Relaxed crystal structures

RhSi2 (Fm-3m), relaxed in PBEsol:
{"group": "Fm-3m", "cell": {"a": 5.635}, "sites": [["Rh", "4a", 0, 0, 0], ["Si", "8c", 0.25, 0.25, 0.25]]}

ReSi2 (I4/mmm), relaxed in PBEsol:
{"group": "I4/mmm", "cell": {"a": 3.165, "c": 7.797}, "sites": [["Re", "2a", 0, 0, 0], ["Si", "4e", 0, 0, 0.3316]]}

OsSi2 (C2/m), relaxed in PBEsol:
{"group": "C2/m", "cell": {"a": 8.658, "b": 2.977, "c": 7.445, "beta": 118.93}, "sites": [["Os", "4i", 0.1545, 0, 0.2014], ["Si", "4i", 0.1415, 0, 0.5281], ["Si", "4i", 0.3946, 0, 0.1056]]}

VSi2 (I4/mmm), relaxed in PBEsol:
{"group": "I4/mmm", "cell": {"a": 3.111, "c": 7.753}, "sites": [["V", "2a", 0, 0, 0], ["Si", "4e", 0, 0, 0.3356]]}

TaSi2 (Cccm), relaxed in r2SCAN:
{"group": "Cccm", "cell": {"a": 4.73, "b": 8.135, "c": 9.001}, "sites": [["Ta", "4a", 0, 0, 0.25], ["Ta", "4e", 0.25, 0.25, 0], ["Si", "8h", 0, 0.344, 0.25], ["Si", "8l", 0.2482, 0.5872, 0]]}

WSi2 (Cccm), relaxed in r2SCAN:
{"group": "Cccm", "cell": {"a": 4.526, "b": 7.847, "c": 9.043}, "sites": [["W", "4a", 0, 0, 0.25], ["W", "4e", 0.25, 0.25, 0], ["Si", "8h", 0, 0.3346, 0.25], ["Si", "8l", 0.2514, 0.5821, 0]]}

HfSi2 (Fddd), relaxed in PBEsol:
{"group": "Fddd", "origin": 2, "cell": {"a": 5.005, "b": 8.529, "c": 8.837}, "sites": [["Hf", "8a", 0.125, 0.125, 0.125], ["Si", "16f", 0.125, 0.4681, 0.125]]}
